Relaxed structures: Zn0.375Cd0.625Se/Zn0.5625Cd0.4375S0.3125Se0.6875 on InP(001)

Each layer is strained to the substrate's lattice, and an alloy is one quasirandom cell.

A superlattice of the two layers (Cd26S9Se39Zn22), relaxed in r2SCAN:
96
Lattice="8.3226 0 0 0 8.3226 0 0 0 34.817" pbc="T T T"
Zn 8.302 0.089 0.773
Cd 4.171 4.126 0.75
Cd 8.297 4.082 0.771
Cd 4.144 0.017 0.863
Se 1.927 0.131 2.274
Se 6.363 0.113 2.283
Se 2.079 4.03 2.359
Se 6.229 4.047 2.394
Cd 2.021 6.268 3.743
Zn 6.277 2.045 3.808
Zn 2.041 2.051 3.809
Cd 6.295 6.277 3.783
Se 4.158 1.958 5.112
Se 8.321 2.084 5.24
Se 4.147 6.344 5.279
Se 0.009 6.234 5.422
Zn 4.155 0.03 6.644
Zn 0.002 0.037 6.66
Zn 0.004 4.12 6.681
Cd 4.16 4.105 6.669
Se 2.082 0.015 7.997
Se 6.238 0.013 7.989
Se 1.964 4.162 8.135
Se 6.361 4.163 8.127
Cd 2.037 2.039 9.672
Cd 6.292 2.039 9.665
Cd 2.04 6.299 9.69
Cd 6.29 6.298 9.684
Se 4.167 2.102 11.19
Se 0.001 1.962 11.329
Se 4.167 6.226 11.255
Se 0.001 6.372 11.389
Zn -0.001 0.04 12.838
Cd 4.172 0.036 12.801
Cd 0.009 4.139 12.81
Cd 4.163 4.126 12.864
Se 1.986 0.118 14.28
Se 6.348 0.125 14.297
Se 6.268 4.047 14.446
Se 2.065 4.058 14.456
Zn 2.048 2.025 15.835
Cd 2.049 6.312 15.825
Cd 6.278 6.295 15.809
Zn 6.286 2.039 15.856
Se 4.157 2.027 17.147
Se 0.018 1.947 17.269
Se 4.17 6.275 17.353
Se 8.317 6.368 17.447
Cd 0.05 4.116 18.78
Cd 4.128 4.093 18.8
Zn 0.006 0.032 18.858
Cd 4.184 0.054 18.917
S 6.403 0.05 20.234
S 1.946 8.265 20.186
Se 6.261 4.128 20.345
S 2.079 4.251 20.303
Zn 2.013 6.287 21.482
Zn 6.298 6.345 21.489
Zn 6.363 1.989 21.594
Cd 1.991 2.063 21.626
Se 4.174 6.382 22.753
Se 4.299 1.975 22.907
Se 8.3 6.251 22.916
S 8.193 2.075 23.041
Zn 8.244 4.124 24.249
Zn 8.262 0.036 24.25
Cd 4.249 4.229 24.284
Zn 4.237 8.293 24.28
Se 2.077 8.321 25.472
Se 1.956 4.168 25.597
Se 6.261 8.306 25.719
Se 6.383 4.17 25.851
Cd 2.047 2.033 27.119
Zn 6.276 2.035 27.132
Cd 1.969 6.298 27.138
Zn 6.335 6.282 27.154
Se 4.263 2.075 28.537
Se 4.26 6.234 28.464
Se 8.218 1.932 28.642
S 8.19 6.386 28.582
Cd 8.302 4.24 29.939
Cd 4.184 4.187 30.115
Zn 8.246 8.22 30.052
Cd 4.206 8.283 30.106
S 1.927 8.17 31.307
S 2.026 4.288 31.456
S 6.371 8.281 31.489
Se 6.313 4.157 31.648
Cd 1.952 2.023 32.665
Zn 2.001 6.277 32.71
Zn 6.362 1.937 32.792
Zn 6.286 6.335 32.837
Se 4.235 2.024 33.996
Se 4.118 6.279 34.035
S 8.231 1.949 34.183
Se 0.018 6.356 34.211
